Relaxed point defects in Zr6As2O (C2/m)

Each is one defect in a periodic cell, named by the atoms that it adds and removes. Nearby atoms may have rearranged, and its site needn't be the most stable one. Unless it was free, the lattice is the bulk crystal's, which may come from another functional.

One interstitial Co atom (As16CoO8Zr48), relaxed in PBEsol with the lattice free:
73
Lattice="0.3101 -7.1565 -8.5395 -0.3101 -7.1565 8.5395 -11.0176 28.6259 8.5413" pbc="T T T"
Zr -3.756 3.57 -4.737
Zr -1.373 -5.374 -3.811
Zr -1.414 -1.841 -3.785
Zr -4.72 5.365 -2.167
As -2.607 -0.016 -2.104
As -2.603 3.575 -2.126
Zr -1.457 -8.972 -0.411
Zr -1.457 -5.373 -0.411
Zr -1.459 -1.809 -0.371
Zr -1.459 1.777 -0.371
Zr -6.8 10.727 -0.389
O -0.005 -7.172 -0.101
O -0.032 -10.75 -0.017
O -0.032 -3.594 -0.017
O -5.386 5.341 -0.016
O -5.386 8.94 -0.016
O -0.059 -0.016 0.067
Zr -3.973 -0.016 0.362
Zr -3.972 3.555 0.358
Zr -3.973 7.141 0.357
Zr -0.809 -7.172 1.988
Zr -0.737 -10.774 2.113
As -2.887 -5.365 2.118
Zr -0.737 -3.571 2.113
As -2.874 -1.797 2.132
As -2.874 1.765 2.132
As -2.887 5.334 2.118
Zr -6.051 5.365 2.135
Zr -6.051 8.916 2.135
Zr -6.051 12.504 2.139
As -8.164 14.297 2.073
As -8.169 17.888 2.095
Zr -0.721 -0.016 2.172
Zr -4.058 -0.016 3.805
Zr -4.066 3.555 3.803
Zr -4.061 7.141 3.79
Zr -9.358 16.122 3.754
Zr -9.399 19.655 3.78
Co -0.187 -7.172 4.253
Zr -1.683 -1.814 4.728
Zr -7.024 7.141 4.703
Zr -7.016 10.712 4.705
Zr -7.021 14.297 4.718
Zr -1.724 -5.347 4.754
Zr -10.361 21.454 6.336
As -2.88 -0.016 6.381
Zr -5.031 1.76 6.373
As -2.913 3.55 6.413
Zr -5.031 5.347 6.369
As -8.208 8.921 6.376
Zr -5.031 8.934 6.369
As -8.195 12.49 6.39
As -8.195 16.104 6.39
Zr -10.344 17.899 6.395
As -8.208 19.673 6.376
Zr -10.344 25.008 6.395
Zr -10.272 14.297 6.52
Zr -7.108 7.141 8.146
Zr -7.11 10.711 8.15
Zr -7.108 14.297 8.151
O -5.696 5.354 8.524
O -5.696 8.927 8.524
Zr -4.282 3.57 8.897
Zr -9.625 12.498 8.919
Zr -9.625 16.097 8.919
Zr -9.623 19.661 8.878
Zr -9.623 23.246 8.878
As -8.479 17.863 10.634
Zr -6.361 8.934 10.679
As -8.512 14.297 10.667
Zr -9.709 16.095 12.319
Zr -9.668 19.629 12.293
Zr -7.326 10.726 13.245
